Relaxed structures: P42/nmc HfO2(100) on Fd-3m Ca2Nb2O7(110)

4 cells of HfO2(100) on 1 of Ca2Nb2O7(110), with [010] along [1-10]; the film is strained by +3.3% and +1.1% in the plane and −1.8% along its normal. The learned potential PET-MAD placed the film on the substrate, for up to three pairs of terminations. DFT then relaxed up to 6 Å on each side of the interface, with the rest of the substrate held and the rest of the film rigid, and the same atoms of each slab alone.

The interface (20 Ca, 44 Hf, 20 Nb and 158 O atoms), relaxed in r2SCAN+rVV10:
242
Lattice="7.3645 0 0 0 10.415 0 0 0 51.2" pbc="T T F"
O 1.492 2.868 6.534
O 5.863 2.868 6.541
Nb 7.36 3.786 7.034
Ca 3.673 4.006 7.09
O 1.39 5.416 7.303
O 5.986 5.421 7.302
O 3.684 6.147 8.491
Ca 1.875 1.319 8.742
Ca 5.483 1.318 8.745
O 3.678 2.783 8.812
O 0.001 3.284 8.843
O 0 7.291 8.766
O 3.681 10.117 8.802
Nb 1.745 6.417 8.857
Nb 5.614 6.416 8.859
O 7.363 0.307 9.012
O 2.253 7.931 10.014
O 5.115 7.932 10.017
O 1.471 5.232 10.251
O 5.891 5.231 10.251
Nb 3.682 9.238 10.395
Ca 0.001 9.172 10.553
Nb 0 3.808 10.733
Ca 3.682 3.805 10.776
O 1.462 2.675 11.046
O 5.9 2.676 11.044
O 2.259 0.065 11.071
O 5.102 0.066 11.073
O 0 0.596 12.478
Nb 1.841 1.302 12.478
Nb 5.523 1.302 12.478
O 3.682 2.008 12.478
O 0 4.612 12.478
O 3.682 5.207 12.478
Ca 1.841 6.509 12.478
Ca 5.523 6.509 12.478
O 0 7.811 12.478
O 3.682 8.407 12.478
O 2.262 0 13.898
O 5.102 0 13.898
O 1.42 2.604 13.898
O 5.945 2.604 13.898
Nb 0 3.906 14.319
Ca 3.682 3.906 14.319
Ca 0 9.113 14.319
Nb 3.682 9.113 14.319
O 1.42 5.207 14.741
O 5.945 5.207 14.741
O 2.262 7.811 14.741
O 5.102 7.811 14.741
O 0 0 16.16
Ca 1.841 1.302 16.16
Ca 5.523 1.302 16.16
O 3.682 2.604 16.16
O 0 3.2 16.16
O 3.682 5.803 16.16
Nb 1.841 6.509 16.16
Nb 5.523 6.509 16.16
O 0 7.215 16.16
O 3.682 9.819 16.16
O 1.42 5.207 17.58
O 5.945 5.207 17.58
O 2.262 7.811 17.58
O 5.102 7.811 17.58
Nb 0 3.906 18.001
Ca 3.682 3.906 18.001
Ca 0 9.113 18.001
Nb 3.682 9.113 18.001
O 2.262 0 18.423
O 5.102 0 18.423
O 1.42 2.604 18.423
O 5.945 2.604 18.423
Ca 5.457 6.597 19.745
O 7.348 0.602 19.797
Nb 1.761 1.219 19.8
Nb 5.434 1.326 19.841
O 3.658 2.039 19.844
O 0.01 4.665 19.838
O 3.647 5.252 19.796
Ca 1.877 6.64 19.83
O 3.68 8.44 19.834
O 7.335 7.83 19.856
O 2.24 0 21.23
O 5.983 2.602 21.241
O 5.121 10.404 21.233
O 1.432 2.6 21.284
Nb 0.105 3.905 21.59
Ca 3.623 3.925 21.59
Ca 7.309 9.081 21.781
Nb 3.683 9.241 21.891
O 5.819 5.171 21.969
O 1.386 5.187 22.176
O 2.226 7.853 22.202
O 5.048 7.848 22.305
O 0.006 0.214 23.281
Ca 1.892 1.216 23.35
Ca 5.546 1.336 23.336
O 3.672 2.647 23.409
Nb 5.495 6.32 23.353
O 7.2 3.453 23.546
O 3.617 5.783 23.526
O 7.287 7.08 23.479
O 3.68 10.054 23.495
Nb 1.797 6.642 23.6
O 2.13 7.631 25.135
Ca 3.708 3.813 25.185
O 1.468 5.127 25.227
O 5.721 5.592 25.151
Nb 0.123 3.616 25.38
O 1.464 2.332 25.678
O 5.98 2.345 25.658
Hf 2.11 6.581 26.838
O 7.01 4.476 27.049
O 3.686 5.195 27.031
O 3.986 7.639 26.999
O 3.751 10.409 27.001
O 0.039 7.36 27.115
O 0.091 0.21 27.152
Hf 5.497 1.133 27.225
Hf 5.571 6.248 27.166
Hf 2.028 1.09 27.291
O 3.734 2.484 27.312
Hf 0.065 8.928 28.546
O 2.018 7.623 28.644
Hf 3.813 8.93 28.583
Hf 3.518 3.943 28.726
O 5.951 2.304 28.751
O 1.634 2.411 28.773
O 1.765 5.029 28.754
O 5.581 10.072 28.83
O 5.439 4.98 28.919
O 5.623 7.573 28.853
O 1.957 10.117 28.865
Hf 7.336 4.006 29.026
O 3.767 2.945 30.481
O 7.358 5.548 30.538
Hf 1.828 6.633 30.508
O 3.729 8.124 30.532
O 0.223 8.184 30.475
Hf 1.868 1.258 30.609
Hf 5.592 1.288 30.594
O 3.624 5.566 30.587
Hf 5.414 6.521 30.586
O 0.046 0.355 30.682
O 3.738 0.39 30.674
O 0.04 2.889 30.671
O 1.884 2.378 32.306
O 5.566 2.378 32.306
Hf 0.044 3.989 32.307
Hf 3.726 3.989 32.307
O 1.884 4.965 32.306
O 5.566 4.965 32.306
O 1.884 7.585 32.306
O 5.566 7.585 32.306
Hf 0.044 9.197 32.307
Hf 3.726 9.197 32.307
O 1.884 10.173 32.306
O 5.566 10.173 32.306
O 0.042 0.363 34.057
O 3.724 0.363 34.057
Hf 1.882 1.339 34.058
Hf 5.564 1.339 34.058
O 0.042 2.951 34.058
O 3.725 2.951 34.058
O 0.042 5.571 34.057
O 3.724 5.571 34.057
Hf 1.882 6.547 34.058
Hf 5.564 6.547 34.058
O 0.042 8.158 34.058
O 3.725 8.158 34.058
O 1.884 2.378 35.808
O 5.566 2.378 35.808
Hf 0.044 3.989 35.808
Hf 3.726 3.989 35.808
O 1.884 4.965 35.808
O 5.566 4.965 35.808
O 1.884 7.585 35.808
O 5.566 7.585 35.808
Hf 0.044 9.197 35.808
Hf 3.726 9.197 35.808
O 1.884 10.173 35.808
O 5.566 10.173 35.808
O 0.042 0.363 37.559
O 3.724 0.363 37.559
Hf 1.882 1.339 37.559
Hf 5.564 1.339 37.559
O 0.042 2.951 37.559
O 3.725 2.951 37.559
O 0.042 5.571 37.559
O 3.724 5.571 37.559
Hf 1.882 6.547 37.559
Hf 5.564 6.547 37.559
O 0.042 8.158 37.559
O 3.725 8.158 37.559
O 1.884 2.378 39.309
O 5.566 2.378 39.309
Hf 0.044 3.989 39.31
Hf 3.726 3.989 39.31
O 1.884 4.965 39.309
O 5.566 4.965 39.309
O 1.884 7.585 39.309
O 5.566 7.585 39.309
Hf 0.044 9.197 39.31
Hf 3.726 9.197 39.31
O 1.884 10.173 39.309
O 5.566 10.173 39.309
O 0.035 0.398 40.928
O 3.717 0.398 40.928
O 0.035 5.606 40.928
O 3.717 5.606 40.928
Hf 1.869 1.278 40.954
Hf 5.551 1.278 40.954
Hf 1.869 6.485 40.954
Hf 5.551 6.485 40.954
O 0.06 2.974 41.11
O 3.743 2.974 41.11
O 0.06 8.181 41.11
O 3.743 8.181 41.11
O 1.895 2.165 42.841
O 5.577 2.165 42.841
O 1.895 7.372 42.841
O 5.577 7.372 42.841
O 1.885 4.708 42.868
O 5.567 4.708 42.868
O 1.885 9.916 42.868
O 5.567 9.916 42.868
Hf 0.048 3.532 43.128
Hf 3.73 3.532 43.128
Hf 0.048 8.739 43.128
Hf 3.73 8.739 43.128
Hf 1.884 0.869 44.355
Hf 5.566 0.869 44.355
Hf 1.884 6.077 44.355
Hf 5.566 6.077 44.355
O 0.055 2.181 44.627
O 3.737 2.181 44.627
O 0.055 7.389 44.627
O 3.737 7.389 44.627
O 0.044 4.969 44.669
O 3.726 4.969 44.669
O 0.044 10.176 44.669
O 3.726 10.176 44.669

The strained slab of P42/nmc HfO2(100) alone (44 Hf and 88 O atoms), relaxed in r2SCAN+rVV10:
132
Lattice="7.3645 0 0 0 10.415 0 0 0 32" pbc="T T F"
O 3.763 2.29 7.136
O 3.686 7.497 7.14
O 3.859 5.034 7.161
O 3.589 10.242 7.162
O 7.282 0.258 7.298
O 0.637 2.768 7.271
O 0.166 5.465 7.298
O 6.812 7.976 7.265
Hf 5.33 0.875 7.461
Hf 1.877 1.176 7.527
Hf 2.118 6.081 7.461
Hf 5.571 6.386 7.527
Hf 3.892 3.604 8.714
Hf 3.555 8.812 8.716
Hf 0.16 3.849 8.849
Hf 7.284 9.054 8.847
O 5.659 2.247 8.873
O 1.789 7.452 8.873
O 2.082 4.808 9.026
O 5.657 4.851 8.983
O 5.365 10.018 9.027
O 1.789 10.056 8.982
O 2.206 2.22 9.173
O 5.251 7.434 9.172
O 0.102 2.893 10.714
O 4.058 3.107 10.713
O 7.35 8.101 10.715
O 3.392 8.314 10.713
O 7.321 0.287 10.775
Hf 5.485 1.351 10.821
O 0.126 5.494 10.773
Hf 1.962 6.559 10.821
Hf 1.76 1.215 10.876
Hf 5.688 6.423 10.876
O 3.685 0.498 10.975
O 3.763 5.707 10.973
O 1.883 2.371 12.519
O 5.565 2.371 12.519
Hf 0.043 3.983 12.519
Hf 3.726 3.983 12.519
O 1.883 4.959 12.519
O 5.565 4.959 12.519
O 1.883 7.579 12.519
O 5.565 7.579 12.519
Hf 0.043 9.19 12.519
Hf 3.726 9.19 12.519
O 1.883 10.166 12.519
O 5.565 10.166 12.519
O 0.041 0.357 14.27
O 3.724 0.357 14.27
Hf 1.881 1.333 14.271
Hf 5.563 1.333 14.271
O 0.042 2.944 14.27
O 3.724 2.944 14.27
O 0.041 5.565 14.27
O 3.724 5.565 14.27
Hf 1.881 6.54 14.271
Hf 5.563 6.54 14.271
O 0.042 8.152 14.27
O 3.724 8.152 14.27
O 1.883 2.371 16.02
O 5.565 2.371 16.02
Hf 0.043 3.983 16.021
Hf 3.726 3.983 16.021
O 1.883 4.959 16.02
O 5.565 4.959 16.02
O 1.883 7.579 16.02
O 5.565 7.579 16.02
Hf 0.043 9.19 16.021
Hf 3.726 9.19 16.021
O 1.883 10.166 16.02
O 5.565 10.166 16.02
O 0.041 0.357 17.771
O 3.724 0.357 17.771
Hf 1.881 1.333 17.772
Hf 5.563 1.333 17.772
O 0.042 2.944 17.772
O 3.724 2.944 17.772
O 0.041 5.565 17.771
O 3.724 5.565 17.771
Hf 1.881 6.54 17.772
Hf 5.563 6.54 17.772
O 0.042 8.152 17.772
O 3.724 8.152 17.772
O 1.883 2.371 19.522
O 5.565 2.371 19.522
Hf 0.043 3.983 19.522
Hf 3.726 3.983 19.522
O 1.883 4.959 19.522
O 5.565 4.959 19.522
O 1.883 7.579 19.522
O 5.565 7.579 19.522
Hf 0.043 9.19 19.522
Hf 3.726 9.19 19.522
O 1.883 10.166 19.522
O 5.565 10.166 19.522
O 0.034 0.392 21.14
O 3.716 0.392 21.14
O 0.034 5.599 21.14
O 3.716 5.599 21.14
Hf 1.868 1.271 21.167
Hf 5.55 1.271 21.167
Hf 1.868 6.479 21.167
Hf 5.55 6.479 21.167
O 0.06 2.967 21.323
O 3.742 2.967 21.323
O 0.06 8.175 21.323
O 3.742 8.175 21.323
O 1.894 2.158 23.053
O 5.577 2.158 23.053
O 1.884 4.702 23.08
O 5.567 4.702 23.08
O 1.894 7.366 23.053
O 5.577 7.366 23.053
O 1.884 9.909 23.08
O 5.567 9.909 23.08
Hf 0.047 3.526 23.341
Hf 3.73 3.526 23.341
Hf 0.047 8.733 23.341
Hf 3.73 8.733 23.341
Hf 1.883 0.863 24.568
Hf 5.566 0.863 24.568
Hf 1.883 6.07 24.568
Hf 5.566 6.07 24.568
O 0.054 2.175 24.84
O 3.736 2.175 24.84
O 0.054 7.383 24.84
O 3.736 7.383 24.84
O 0.044 4.962 24.881
O 3.726 4.962 24.881
O 0.044 10.17 24.881
O 3.726 10.17 24.881
